Relaxed structures from a DFT study of the reaction GeH3C4H9(g) → GeH2C4H9* + H* (dissociative adsorption) at the two atoms of one dimer (bare Si and bare Si) on otherwise H-covered Si(001)-2×1

They can include metastable forms, forms that only their symmetry keeps from distorting, and reference structures, such as a clean host or a free molecule. Many lattices were held, and may come from another functional. Learned potentials proposed many of the starting structures, and made any amorphous part.

A free molecule (4 C, 1 Ge and 12 H atoms), relaxed in r2SCAN+rVV10:
17
pbc="F F F"
Ge 0.704 -0.193 2.229
C 0.974 -0.062 0.295
C -0.247 0.412 -0.498
C 0.111 0.58 -1.973
H -0.737 0.965 -2.545
H 0.949 1.27 -2.102
H 0.4 -0.382 -2.408
C -1.429 -0.539 -0.339
H -2.285 -0.203 -0.93
H -1.159 -1.544 -0.683
H -1.754 -0.621 0.702
H -0.545 1.395 -0.106
H 1.815 0.621 0.137
H 1.296 -1.046 -0.068
H 2.054 -0.262 2.943
H -0.051 1.041 2.73
H -0.099 -1.434 2.616

A slab (4 C, 1 Ge, 58 H and 112 Si atoms), relaxed in r2SCAN+rVV10 with the first 64 atoms held:
175
Lattice="15.3748 0 0 0 15.3748 0 0 0 27.5" pbc="T T F"
H 1.922 0.789 6
H 5.766 0.789 6
H 9.609 0.789 6
H 13.453 0.789 6
H 1.922 3.055 6
H 5.766 3.055 6
H 9.609 3.055 6
H 13.453 3.055 6
H 1.922 4.633 6
H 5.766 4.633 6
H 9.609 4.633 6
H 13.453 4.633 6
H 1.922 6.899 6
H 5.766 6.899 6
H 9.609 6.899 6
H 13.453 6.899 6
H 1.922 8.476 6
H 5.766 8.476 6
H 9.609 8.476 6
H 13.453 8.476 6
H 1.922 10.742 6
H 5.766 10.742 6
H 9.609 10.742 6
H 13.453 10.742 6
H 1.922 12.32 6
H 5.766 12.32 6
H 9.609 12.32 6
H 13.453 12.32 6
H 1.922 14.586 6
H 5.766 14.586 6
H 9.609 14.586 6
H 13.453 14.586 6
Si 1.922 1.922 6.968
Si 5.766 1.922 6.968
Si 9.609 1.922 6.968
Si 13.453 1.922 6.968
Si 1.922 5.766 6.968
Si 5.766 5.766 6.968
Si 9.609 5.766 6.968
Si 13.453 5.766 6.968
Si 1.922 9.609 6.968
Si 5.766 9.609 6.968
Si 9.609 9.609 6.968
Si 13.453 9.609 6.968
Si 1.922 13.453 6.968
Si 5.766 13.453 6.968
Si 9.609 13.453 6.968
Si 13.453 13.453 6.968
Si 0 1.922 8.327
Si 3.844 1.922 8.327
Si 7.687 1.922 8.327
Si 11.531 1.922 8.327
Si 0 5.766 8.327
Si 3.844 5.766 8.327
Si 7.687 5.766 8.327
Si 11.531 5.766 8.327
Si 0 9.609 8.327
Si 3.844 9.609 8.327
Si 7.687 9.609 8.327
Si 11.531 9.609 8.327
Si 0 13.453 8.327
Si 3.844 13.453 8.327
Si 7.687 13.453 8.327
Si 11.531 13.453 8.327
Si 3.875 0 9.682
Si 7.652 0 9.682
Si 11.561 0 9.683
Si 15.341 0 9.684
Si 3.881 3.845 9.686
Si 7.653 3.843 9.683
Si 11.565 3.842 9.68
Si 15.344 3.844 9.683
Si 3.88 7.687 9.684
Si 7.649 7.687 9.683
Si 11.558 7.687 9.683
Si 15.344 7.687 9.682
Si 3.881 11.53 9.686
Si 7.651 11.532 9.681
Si 11.565 11.532 9.679
Si 15.345 11.531 9.682
Si 9.611 3.837 10.948
Si 9.61 11.537 10.944
Si 1.921 0 10.956
Si 9.607 0 10.955
Si 1.924 3.844 10.955
Si 1.923 7.687 10.955
Si 9.604 7.686 10.956
Si 1.924 11.531 10.956
Si 5.763 0 11.122
Si 13.45 0 11.123
Si 13.453 3.842 11.12
Si 5.769 3.851 11.133
Si 5.763 7.687 11.131
Si 13.451 7.686 11.116
Si 5.769 11.522 11.133
Si 13.453 11.533 11.118
Si 1.92 1.922 12.269
Si 9.603 1.921 12.267
Si 1.925 5.766 12.27
Si 9.572 5.758 12.264
Si 1.925 9.609 12.27
Si 9.566 9.617 12.258
Si 1.921 13.452 12.27
Si 9.604 13.452 12.265
Si 5.764 1.922 12.523
Si 13.45 1.922 12.524
Si 5.785 5.772 12.541
Si 13.456 5.768 12.518
Si 5.786 9.602 12.542
Si 13.458 9.607 12.514
Si 5.764 13.452 12.522
Si 13.451 13.451 12.524
Si 11.414 5.735 13.741
Si 11.411 9.642 13.724
Si 0.107 1.922 13.762
Si 3.733 1.923 13.762
Si 7.793 1.928 13.764
Si 11.416 1.922 13.76
Si 0.109 5.765 13.762
Si 3.74 5.769 13.762
Si 7.808 5.845 13.801
Si 7.809 9.525 13.805
Si 0.109 9.61 13.762
Si 3.74 9.606 13.762
Si 7.794 13.447 13.759
Si 0.108 13.453 13.762
Si 3.733 13.452 13.764
Si 11.416 13.452 13.759
Si 10.524 7.692 14.689
Si 0.716 0 14.98
Si 3.123 0.001 14.979
Si 10.806 -0.001 14.978
Si 0.718 3.843 14.979
Si 3.126 3.847 14.979
Si 10.781 3.837 14.979
Si 8.373 3.87 14.968
Si 0.718 7.687 14.977
Si 3.125 7.688 14.982
Si 0.718 11.531 14.979
Si 3.126 11.528 14.98
Si 8.372 11.506 14.963
Si 10.78 11.534 14.97
Si 8.399 15.373 14.975
Si 8.22 7.682 15.274
H 11.494 7.832 16.142
H 0.181 -0.001 16.374
H 3.654 0.001 16.375
H 0.182 3.845 16.374
H 3.654 3.843 16.375
H 7.867 3.844 16.374
H 11.337 3.85 16.366
H 0.177 7.689 16.371
H 3.65 7.688 16.38
H 0.18 11.528 16.374
H 3.657 11.529 16.376
H 7.862 11.541 16.368
H 11.343 11.51 16.355
H 7.872 15.37 16.372
H 11.342 15.372 16.372
H 9.386 9.686 17.435
Ge 11.435 7.408 17.698
H 10.421 6.278 17.76
H 12.862 6.902 17.905
H 11.787 9.782 18.301
C 9.623 9.613 18.506
H 10.259 11.695 18.603
H 8.576 7.707 18.71
C 11.043 9.057 18.652
H 7.584 9.12 19.04
H 8.555 11.436 19.001
C 9.56 11.017 19.101
C 8.588 8.704 19.158
H 11.27 8.859 19.709
H 8.789 8.602 20.23
H 9.81 10.995 20.168

A slab (4 C, 1 Ge, 58 H and 112 Si atoms), relaxed in r2SCAN+rVV10 with the first 64 atoms held:
175
Lattice="15.3748 0 0 0 15.3748 0 0 0 27.5" pbc="T T F"
H 1.922 0.789 6
H 5.766 0.789 6
H 9.609 0.789 6
H 13.453 0.789 6
H 1.922 3.055 6
H 5.766 3.055 6
H 9.609 3.055 6
H 13.453 3.055 6
H 1.922 4.633 6
H 5.766 4.633 6
H 9.609 4.633 6
H 13.453 4.633 6
H 1.922 6.899 6
H 5.766 6.899 6
H 9.609 6.899 6
H 13.453 6.899 6
H 1.922 8.476 6
H 5.766 8.476 6
H 9.609 8.476 6
H 13.453 8.476 6
H 1.922 10.742 6
H 5.766 10.742 6
H 9.609 10.742 6
H 13.453 10.742 6
H 1.922 12.32 6
H 5.766 12.32 6
H 9.609 12.32 6
H 13.453 12.32 6
H 1.922 14.586 6
H 5.766 14.586 6
H 9.609 14.586 6
H 13.453 14.586 6
Si 1.922 1.922 6.968
Si 5.766 1.922 6.968
Si 9.609 1.922 6.968
Si 13.453 1.922 6.968
Si 1.922 5.766 6.968
Si 5.766 5.766 6.968
Si 9.609 5.766 6.968
Si 13.453 5.766 6.968
Si 1.922 9.609 6.968
Si 5.766 9.609 6.968
Si 9.609 9.609 6.968
Si 13.453 9.609 6.968
Si 1.922 13.453 6.968
Si 5.766 13.453 6.968
Si 9.609 13.453 6.968
Si 13.453 13.453 6.968
Si 0 1.922 8.327
Si 3.844 1.922 8.327
Si 7.687 1.922 8.327
Si 11.531 1.922 8.327
Si 0 5.766 8.327
Si 3.844 5.766 8.327
Si 7.687 5.766 8.327
Si 11.531 5.766 8.327
Si 0 9.609 8.327
Si 3.844 9.609 8.327
Si 7.687 9.609 8.327
Si 11.531 9.609 8.327
Si 0 13.453 8.327
Si 3.844 13.453 8.327
Si 7.687 13.453 8.327
Si 11.531 13.453 8.327
Si 3.876 0 9.682
Si 7.655 0 9.682
Si 11.565 0 9.681
Si 15.342 0 9.683
Si 3.877 3.844 9.683
Si 7.655 3.844 9.682
Si 11.566 3.843 9.68
Si 15.342 3.844 9.683
Si 3.876 7.688 9.683
Si 7.654 7.688 9.683
Si 11.564 7.688 9.683
Si 15.342 7.688 9.684
Si 3.876 11.531 9.683
Si 7.654 11.531 9.683
Si 11.562 11.53 9.683
Si 15.341 11.531 9.683
Si 1.922 0 10.955
Si 9.61 0.001 10.952
Si 1.922 3.844 10.954
Si 9.612 3.841 10.95
Si 1.922 7.687 10.956
Si 9.609 7.688 10.955
Si 1.921 11.531 10.955
Si 9.607 11.528 10.958
Si 5.765 0.001 11.121
Si 13.453 0.001 11.123
Si 5.766 3.845 11.123
Si 13.453 3.844 11.123
Si 5.765 7.688 11.123
Si 13.452 7.687 11.124
Si 5.765 11.53 11.124
Si 13.451 11.531 11.123
Si 1.922 1.922 12.269
Si 9.61 1.922 12.267
Si 1.923 5.765 12.269
Si 9.614 5.762 12.261
Si 1.92 9.61 12.27
Si 9.603 9.606 12.275
Si 1.921 13.452 12.269
Si 9.611 13.454 12.264
Si 5.766 1.922 12.522
Si 13.452 1.923 12.524
Si 5.768 5.767 12.524
Si 13.451 5.766 12.525
Si 5.764 9.608 12.527
Si 13.45 9.609 12.524
Si 5.764 13.454 12.521
Si 13.452 13.453 12.523
Si 7.806 5.773 13.749
Si 0.11 1.922 13.762
Si 3.735 1.922 13.761
Si 7.797 1.925 13.76
Si 11.42 1.924 13.763
Si 0.109 5.764 13.761
Si 3.736 5.764 13.762
Si 11.418 5.767 13.764
Si 0.107 9.609 13.762
Si 3.733 9.609 13.765
Si 7.791 9.601 13.773
Si 11.418 9.608 13.764
Si 0.109 13.453 13.762
Si 3.734 13.453 13.762
Si 7.797 13.459 13.753
Si 11.421 13.455 13.76
Si 0.718 0 14.979
Si 3.126 0 14.979
Si 8.405 0.003 14.977
Si 10.812 0.001 14.979
Si 0.719 3.844 14.98
Si 3.127 3.844 14.981
Si 8.401 3.85 14.976
Si 10.808 3.846 14.982
Si 0.716 7.686 14.978
Si 3.121 7.685 14.976
Si 8.391 7.682 15.006
Si 10.8 7.689 14.981
Si 0.716 11.531 14.98
Si 3.124 11.531 14.982
Si 8.406 11.537 14.965
Si 10.812 11.532 14.977
H 0.185 0 16.373
H 3.659 -0.001 16.373
H 7.87 -0.001 16.37
H 11.345 -0.001 16.373
H 0.185 3.843 16.374
H 3.661 3.844 16.375
H 7.862 3.845 16.368
H 11.342 3.846 16.376
H 0.186 7.686 16.374
H 3.647 7.682 16.371
H 11.339 7.688 16.374
H 0.184 11.531 16.375
H 3.657 11.532 16.377
H 11.336 11.534 16.375
H 7.877 11.558 16.358
H 5.837 9.926 17.045
H 6.199 6.682 17.103
Ge 7.549 7.407 17.221
H 8.509 6.437 17.925
H 8.215 9.701 18.005
C 6.046 9.802 18.121
C 7.374 9.055 18.282
H 6.941 11.787 18.306
H 4.805 8.016 18.366
H 3.938 9.541 18.575
H 5.201 11.741 18.632
C 4.89 9.033 18.755
C 6.139 11.191 18.751
H 7.521 8.781 19.334
H 5.035 8.968 19.839
H 6.343 11.104 19.824

A slab (4 C, 1 Ge, 58 H and 112 Si atoms), relaxed in r2SCAN+rVV10 with the first 64 atoms held:
175
Lattice="15.3748 0 0 0 15.3748 0 0 0 27.5" pbc="T T F"
H 1.922 0.789 6
H 5.766 0.789 6
H 9.609 0.789 6
H 13.453 0.789 6
H 1.922 3.055 6
H 5.766 3.055 6
H 9.609 3.055 6
H 13.453 3.055 6
H 1.922 4.633 6
H 5.766 4.633 6
H 9.609 4.633 6
H 13.453 4.633 6
H 1.922 6.899 6
H 5.766 6.899 6
H 9.609 6.899 6
H 13.453 6.899 6
H 1.922 8.476 6
H 5.766 8.476 6
H 9.609 8.476 6
H 13.453 8.476 6
H 1.922 10.742 6
H 5.766 10.742 6
H 9.609 10.742 6
H 13.453 10.742 6
H 1.922 12.32 6
H 5.766 12.32 6
H 9.609 12.32 6
H 13.453 12.32 6
H 1.922 14.586 6
H 5.766 14.586 6
H 9.609 14.586 6
H 13.453 14.586 6
Si 1.922 1.922 6.968
Si 5.766 1.922 6.968
Si 9.609 1.922 6.968
Si 13.453 1.922 6.968
Si 1.922 5.766 6.968
Si 5.766 5.766 6.968
Si 9.609 5.766 6.968
Si 13.453 5.766 6.968
Si 1.922 9.609 6.968
Si 5.766 9.609 6.968
Si 9.609 9.609 6.968
Si 13.453 9.609 6.968
Si 1.922 13.453 6.968
Si 5.766 13.453 6.968
Si 9.609 13.453 6.968
Si 13.453 13.453 6.968
Si 0 1.922 8.327
Si 3.844 1.922 8.327
Si 7.687 1.922 8.327
Si 11.531 1.922 8.327
Si 0 5.766 8.327
Si 3.844 5.766 8.327
Si 7.687 5.766 8.327
Si 11.531 5.766 8.327
Si 0 9.609 8.327
Si 3.844 9.609 8.327
Si 7.687 9.609 8.327
Si 11.531 9.609 8.327
Si 0 13.453 8.327
Si 3.844 13.453 8.327
Si 7.687 13.453 8.327
Si 11.531 13.453 8.327
Si 3.876 0 9.683
Si 7.655 0 9.682
Si 11.565 0 9.682
Si 15.342 0 9.681
Si 3.873 3.844 9.683
Si 7.652 3.843 9.679
Si 11.565 3.844 9.682
Si 15.336 3.846 9.687
Si 3.874 7.687 9.682
Si 7.661 7.687 9.683
Si 11.568 7.687 9.684
Si 15.338 7.687 9.685
Si 3.873 11.531 9.682
Si 7.652 11.533 9.679
Si 11.567 11.532 9.681
Si 15.336 11.53 9.686
Si 9.606 3.84 10.946
Si 9.608 11.539 10.943
Si 1.921 0 10.955
Si 1.919 3.844 10.956
Si 1.92 7.687 10.955
Si 9.614 7.685 10.957
Si 1.919 11.53 10.955
Si 9.61 15.373 10.954
Si 5.766 -0.001 11.123
Si 13.454 0 11.122
Si 5.764 3.842 11.12
Si 13.447 3.854 11.135
Si 5.768 7.687 11.115
Si 13.454 7.687 11.132
Si 5.764 11.534 11.119
Si 13.448 11.523 11.134
Si 1.92 1.922 12.269
Si 9.612 1.921 12.261
Si 1.918 5.766 12.271
Si 9.644 5.758 12.268
Si 1.919 9.608 12.271
Si 9.649 9.618 12.255
Si 1.92 13.452 12.269
Si 9.611 13.452 12.268
Si 5.764 1.922 12.523
Si 13.452 1.922 12.521
Si 5.762 5.768 12.518
Si 13.428 5.774 12.548
Si 5.76 9.607 12.513
Si 13.432 9.602 12.543
Si 5.767 13.452 12.526
Si 13.451 13.453 12.522
Si 7.801 5.739 13.743
Si 7.805 9.644 13.723
Si 0.107 1.923 13.762
Si 3.734 1.921 13.762
Si 7.8 1.92 13.753
Si 11.422 1.926 13.757
Si 0.103 5.769 13.764
Si 3.734 5.765 13.763
Si 11.403 5.846 13.813
Si 11.406 9.534 13.8
Si 0.104 9.605 13.763
Si 3.735 9.61 13.762
Si 11.422 13.446 13.763
Si 0.108 13.452 13.762
Si 3.733 13.453 13.761
Si 7.8 13.451 13.764
Si 8.684 7.695 14.694
Si 0.717 0 14.979
Si 3.124 0 14.979
Si 8.41 0.002 14.977
Si 10.817 0.001 14.973
Si 0.716 3.846 14.979
Si 3.124 3.843 14.979
Si 8.43 3.833 14.971
Si 10.839 3.861 14.966
Si 0.719 7.687 14.985
Si 3.127 7.687 14.979
Si 0.716 11.528 14.979
Si 3.124 11.532 14.979
Si 8.433 11.532 14.976
Si 10.84 11.506 14.967
Si 10.985 7.698 15.27
H 7.777 7.853 16.198
H 0.186 -0.001 16.374
H 3.659 0 16.373
H 7.875 0.007 16.372
H 11.347 0.005 16.37
H 0.188 3.842 16.376
H 3.661 3.845 16.374
H 7.872 3.837 16.357
H 11.347 3.818 16.371
H 0.194 7.687 16.382
H 3.671 7.688 16.372
H 0.188 11.531 16.375
H 3.66 11.531 16.373
H 7.879 11.498 16.364
H 11.348 11.531 16.372
H 9.649 5.526 17.364
H 6.454 6.166 17.377
Ge 7.319 7.384 17.672
H 6.485 8.584 18.114
H 9.642 7.896 18.327
C 9.613 5.727 18.445
H 11.641 6.501 18.421
C 8.966 7.099 18.658
H 7.779 4.579 18.776
H 11.531 4.779 18.814
H 9.265 3.639 18.908
C 11.051 5.752 18.955
C 8.817 4.614 19.117
H 8.755 7.273 19.721
H 11.075 5.989 20.024
H 8.811 4.754 20.204

A slab (4 C, 1 Ge, 58 H and 112 Si atoms), relaxed in r2SCAN+rVV10 with the first 64 atoms held:
175
Lattice="15.3748 0 0 0 15.3748 0 0 0 27.5" pbc="T T F"
H 1.922 0.789 6
H 5.766 0.789 6
H 9.609 0.789 6
H 13.453 0.789 6
H 1.922 3.055 6
H 5.766 3.055 6
H 9.609 3.055 6
H 13.453 3.055 6
H 1.922 4.633 6
H 5.766 4.633 6
H 9.609 4.633 6
H 13.453 4.633 6
H 1.922 6.899 6
H 5.766 6.899 6
H 9.609 6.899 6
H 13.453 6.899 6
H 1.922 8.476 6
H 5.766 8.476 6
H 9.609 8.476 6
H 13.453 8.476 6
H 1.922 10.742 6
H 5.766 10.742 6
H 9.609 10.742 6
H 13.453 10.742 6
H 1.922 12.32 6
H 5.766 12.32 6
H 9.609 12.32 6
H 13.453 12.32 6
H 1.922 14.586 6
H 5.766 14.586 6
H 9.609 14.586 6
H 13.453 14.586 6
Si 1.922 1.922 6.968
Si 5.766 1.922 6.968
Si 9.609 1.922 6.968
Si 13.453 1.922 6.968
Si 1.922 5.766 6.968
Si 5.766 5.766 6.968
Si 9.609 5.766 6.968
Si 13.453 5.766 6.968
Si 1.922 9.609 6.968
Si 5.766 9.609 6.968
Si 9.609 9.609 6.968
Si 13.453 9.609 6.968
Si 1.922 13.453 6.968
Si 5.766 13.453 6.968
Si 9.609 13.453 6.968
Si 13.453 13.453 6.968
Si 0 1.922 8.327
Si 3.844 1.922 8.327
Si 7.687 1.922 8.327
Si 11.531 1.922 8.327
Si 0 5.766 8.327
Si 3.844 5.766 8.327
Si 7.687 5.766 8.327
Si 11.531 5.766 8.327
Si 0 9.609 8.327
Si 3.844 9.609 8.327
Si 7.687 9.609 8.327
Si 11.531 9.609 8.327
Si 0 13.453 8.327
Si 3.844 13.453 8.327
Si 7.687 13.453 8.327
Si 11.531 13.453 8.327
Si 3.877 0 9.683
Si 7.657 0 9.683
Si 11.565 0 9.682
Si 15.342 0 9.682
Si 3.874 3.844 9.683
Si 7.652 3.842 9.679
Si 11.565 3.843 9.682
Si 15.336 3.845 9.686
Si 3.874 7.687 9.682
Si 7.661 7.687 9.683
Si 11.569 7.687 9.683
Si 15.339 7.688 9.684
Si 3.873 11.531 9.682
Si 7.653 11.532 9.679
Si 11.568 11.533 9.68
Si 15.336 11.529 9.687
Si 9.606 3.839 10.946
Si 9.61 11.54 10.942
Si 1.922 -0.001 10.955
Si 9.611 0.001 10.956
Si 1.919 3.844 10.955
Si 1.921 7.687 10.956
Si 9.615 7.687 10.957
Si 1.919 11.53 10.956
Si 5.768 0 11.123
Si 13.454 -0.001 11.123
Si 5.765 3.842 11.12
Si 13.448 3.852 11.134
Si 5.768 7.686 11.115
Si 13.454 7.688 11.132
Si 5.764 11.534 11.117
Si 13.448 11.522 11.136
Si 1.922 1.921 12.268
Si 9.614 1.924 12.267
Si 1.919 5.766 12.272
Si 9.642 5.758 12.264
Si 1.919 9.608 12.271
Si 9.653 9.621 12.255
Si 1.922 13.452 12.269
Si 9.614 13.453 12.267
Si 5.768 1.923 12.525
Si 13.453 1.921 12.522
Si 5.763 5.767 12.518
Si 13.432 5.773 12.543
Si 5.76 9.607 12.51
Si 13.429 9.601 12.547
Si 5.768 13.452 12.523
Si 13.452 13.452 12.524
Si 7.802 5.74 13.743
Si 7.806 9.648 13.715
Si 0.11 1.921 13.761
Si 3.736 1.921 13.76
Si 7.802 1.924 13.761
Si 11.425 1.927 13.763
Si 0.103 5.768 13.763
Si 3.736 5.764 13.763
Si 11.405 5.842 13.8
Si 11.403 9.531 13.81
Si 0.104 9.606 13.763
Si 3.736 9.61 13.762
Si 11.423 13.444 13.765
Si 0.11 13.452 13.762
Si 3.736 13.453 13.76
Si 7.801 13.453 13.759
Si 8.681 7.7 14.687
Si 0.72 0 14.978
Si 3.127 0 14.978
Si 8.411 0 14.978
Si 10.818 -0.001 14.976
Si 0.717 3.845 14.978
Si 3.124 3.841 14.978
Si 8.44 3.84 14.979
Si 10.846 3.868 14.967
Si 0.719 7.687 14.984
Si 3.127 7.687 14.978
Si 0.719 11.528 14.979
Si 3.126 11.532 14.978
Si 8.429 11.534 14.974
Si 10.836 11.507 14.974
Si 10.983 7.681 15.267
H 7.779 7.933 16.185
H 0.189 0 16.374
H 3.662 0 16.372
H 7.875 0 16.372
H 11.347 0 16.372
H 0.19 3.84 16.375
H 3.657 3.84 16.374
H 11.352 3.845 16.373
H 7.898 3.85 16.372
H 0.195 7.687 16.382
H 3.666 7.688 16.373
H 0.191 11.531 16.376
H 3.663 11.53 16.373
H 7.862 11.508 16.357
H 11.341 11.537 16.38
H 6.408 6.057 17.027
Ge 7.172 7.276 17.528
H 9.516 6.615 18.048
H 6.234 8.386 17.995
H 10.268 9.094 17.979
H 8.602 9.686 18.068
C 8.685 6.932 18.692
C 9.453 9.344 18.668
H 8.42 6.076 19.322
H 9.775 10.19 19.281
C 9.101 8.141 19.538
H 11.147 7.489 19.816
H 8.256 8.414 20.186
C 10.282 7.76 20.429
H 10.041 6.907 21.069
H 10.573 8.596 21.071

A slab (4 C, 1 Ge, 58 H and 112 Si atoms), relaxed in r2SCAN+rVV10 with the first 64 atoms held:
175
Lattice="15.3748 0 0 0 15.3748 0 0 0 27.5" pbc="T T F"
H 1.922 0.789 6
H 5.766 0.789 6
H 9.609 0.789 6
H 13.453 0.789 6
H 1.922 3.055 6
H 5.766 3.055 6
H 9.609 3.055 6
H 13.453 3.055 6
H 1.922 4.633 6
H 5.766 4.633 6
H 9.609 4.633 6
H 13.453 4.633 6
H 1.922 6.899 6
H 5.766 6.899 6
H 9.609 6.899 6
H 13.453 6.899 6
H 1.922 8.476 6
H 5.766 8.476 6
H 9.609 8.476 6
H 13.453 8.476 6
H 1.922 10.742 6
H 5.766 10.742 6
H 9.609 10.742 6
H 13.453 10.742 6
H 1.922 12.32 6
H 5.766 12.32 6
H 9.609 12.32 6
H 13.453 12.32 6
H 1.922 14.586 6
H 5.766 14.586 6
H 9.609 14.586 6
H 13.453 14.586 6
Si 1.922 1.922 6.968
Si 5.766 1.922 6.968
Si 9.609 1.922 6.968
Si 13.453 1.922 6.968
Si 1.922 5.766 6.968
Si 5.766 5.766 6.968
Si 9.609 5.766 6.968
Si 13.453 5.766 6.968
Si 1.922 9.609 6.968
Si 5.766 9.609 6.968
Si 9.609 9.609 6.968
Si 13.453 9.609 6.968
Si 1.922 13.453 6.968
Si 5.766 13.453 6.968
Si 9.609 13.453 6.968
Si 13.453 13.453 6.968
Si 0 1.922 8.327
Si 3.844 1.922 8.327
Si 7.687 1.922 8.327
Si 11.531 1.922 8.327
Si 0 5.766 8.327
Si 3.844 5.766 8.327
Si 7.687 5.766 8.327
Si 11.531 5.766 8.327
Si 0 9.609 8.327
Si 3.844 9.609 8.327
Si 7.687 9.609 8.327
Si 11.531 9.609 8.327
Si 0 13.453 8.327
Si 3.844 13.453 8.327
Si 7.687 13.453 8.327
Si 11.531 13.453 8.327
Si 3.877 0 9.682
Si 7.654 0 9.683
Si 11.561 0 9.683
Si 15.341 0 9.684
Si 3.883 3.845 9.686
Si 7.653 3.843 9.681
Si 11.565 3.842 9.679
Si 15.344 3.844 9.683
Si 3.88 7.688 9.684
Si 7.65 7.687 9.683
Si 11.557 7.687 9.683
Si 15.344 7.687 9.682
Si 3.882 11.529 9.686
Si 7.653 11.532 9.681
Si 11.566 11.532 9.679
Si 15.344 11.531 9.682
Si 9.611 3.838 10.946
Si 9.611 11.538 10.945
Si 1.922 0.001 10.955
Si 9.608 -0.001 10.957
Si 1.924 3.844 10.954
Si 1.923 7.688 10.955
Si 9.604 7.686 10.956
Si 1.924 11.531 10.955
Si 5.764 0 11.123
Si 13.45 0.001 11.123
Si 13.452 3.842 11.121
Si 5.771 3.851 11.133
Si 5.764 7.688 11.131
Si 13.45 7.686 11.115
Si 5.771 11.524 11.133
Si 13.453 11.533 11.12
Si 1.921 1.923 12.27
Si 9.604 1.923 12.267
Si 1.926 5.765 12.268
Si 9.571 5.757 12.262
Si 1.926 9.609 12.272
Si 9.57 9.617 12.259
Si 1.923 13.453 12.268
Si 9.606 13.451 12.268
Si 5.766 1.922 12.522
Si 13.449 1.923 12.526
Si 5.79 5.772 12.54
Si 13.452 5.769 12.518
Si 5.79 9.604 12.542
Si 13.455 9.606 12.515
Si 5.767 13.452 12.523
Si 13.449 13.453 12.524
Si 11.409 5.74 13.74
Si 11.413 9.639 13.73
Si 0.107 1.922 13.762
Si 3.734 1.923 13.762
Si 7.794 1.929 13.763
Si 11.415 1.925 13.762
Si 0.108 5.762 13.758
Si 3.743 5.766 13.758
Si 7.812 5.846 13.804
Si 7.814 9.529 13.805
Si 0.107 9.61 13.763
Si 3.744 9.61 13.761
Si 7.796 13.445 13.764
Si 0.108 13.456 13.756
Si 3.734 13.453 13.763
Si 11.417 13.452 13.764
Si 10.519 7.693 14.693
Si 0.717 0 14.979
Si 3.125 0.001 14.979
Si 8.4 0 14.975
Si 10.807 0.001 14.979
Si 0.719 3.844 14.979
Si 3.127 3.847 14.979
Si 10.779 3.841 14.979
Si 8.372 3.87 14.968
Si 0.733 7.683 14.965
Si 3.136 7.687 14.975
Si 0.717 11.536 14.974
Si 3.125 11.529 14.98
Si 8.377 11.504 14.969
Si 10.785 11.532 14.977
Si 8.219 7.687 15.277
H 11.295 7.851 16.275
H 3.655 0.001 16.375
H 7.871 -0.001 16.372
H 11.342 0.002 16.373
H 0.182 3.849 16.374
H 3.655 3.846 16.375
H 7.865 3.841 16.373
H 11.331 3.861 16.368
H 0.217 7.67 16.366
H 3.649 7.687 16.377
H 0.173 11.545 16.366
H 3.649 11.531 16.379
H 7.871 11.532 16.374
H 11.342 11.502 16.365
H 0.181 15.371 16.373
H 13.168 6.24 16.622
H 13.822 9.248 17.04
Ge 12.335 7.282 17.362
C 13.369 8.826 17.944
H 0.549 9.841 18.181
H 12.682 9.578 18.347
H 11.404 6.638 18.383
H 15.007 7.591 18.603
C 14.444 8.459 18.976
C 0.054 9.615 19.129
H 14.911 10.521 19.462
H 0.825 9.376 19.867
H 13.147 7.234 20.245
C 13.825 8.089 20.321
H 13.255 8.932 20.725
H 14.6 7.831 21.047
